Relaxed surfaces of LaBO3 (P21/m)

Miller indices refer to the conventional cell with roughly a = 4.2 Å, b = 5.1 Å, c = 6.3 Å, beta = 107.9°. A slab's termination, or an adsorbate's site, needn't be the most stable one. Unless it was free, the lattice is the bulk crystal's, which may come from another functional.

A (001) slab (6 B, 6 La and 18 O atoms), relaxed in r2SCAN+rVV10:
30
Lattice="4.1767 0 0 0 5.0725 0 0 0 31.5193" pbc="T T F"
O 1.863 2.585 7.844
O 1.863 5.023 7.844
La 3.904 1.268 8.231
B 1.39 3.804 8.234
O 0.229 3.804 9.038
O 3.51 1.268 10.526
B 2.347 1.268 11.268
La 3.998 3.804 11.404
O 1.849 0.083 11.731
O 1.849 2.453 11.731
O 3.828 2.62 13.8
O 3.828 4.989 13.8
La 1.679 1.268 14.119
B 3.33 3.804 14.28
O 2.193 3.804 15.052
O 1.171 1.268 16.467
B 0.035 1.268 17.24
La 1.685 3.804 17.4
O 3.714 0.084 17.719
O 3.714 2.452 17.719
O 1.516 2.62 19.788
O 1.516 4.989 19.788
La 3.543 1.268 20.115
B 1.017 3.804 20.251
O 4.031 3.804 20.994
O 3.135 1.268 22.482
B 1.975 1.268 23.285
La 3.638 3.804 23.289
O 1.502 0.049 23.675
O 1.502 2.487 23.675

A (100) slab (6 B, 6 La and 18 O atoms), relaxed in r2SCAN+rVV10:
30
Lattice="5.0725 0 0 0 6.4074 0 0 0 26.0325" pbc="T T F"
O 0.1 2.007 7.992
O 2.436 2.007 7.992
B 1.268 1.309 8.119
O 1.268 0.02 8.632
La 1.268 4.041 8.714
O 3.804 4.801 9.234
La 3.804 0.82 9.579
B 3.804 3.783 10.166
O 2.619 3.215 10.542
O 4.99 3.215 10.542
O 0.086 0.392 11.651
O 2.45 0.392 11.651
B 1.268 6.167 11.946
La 1.268 2.637 12.515
O 1.268 5.04 12.731
O 3.804 3.294 13.302
La 3.804 5.697 13.518
B 3.804 2.167 14.087
O 2.622 1.535 14.381
O 4.987 1.535 14.381
O 0.083 5.119 15.49
O 2.454 5.119 15.49
B 1.268 4.551 15.867
La 1.268 1.107 16.453
O 1.268 3.532 16.799
La 3.804 4.293 17.319
O 3.804 1.907 17.4
B 3.804 0.618 17.913
O 2.636 6.327 18.041
O 4.973 6.327 18.041
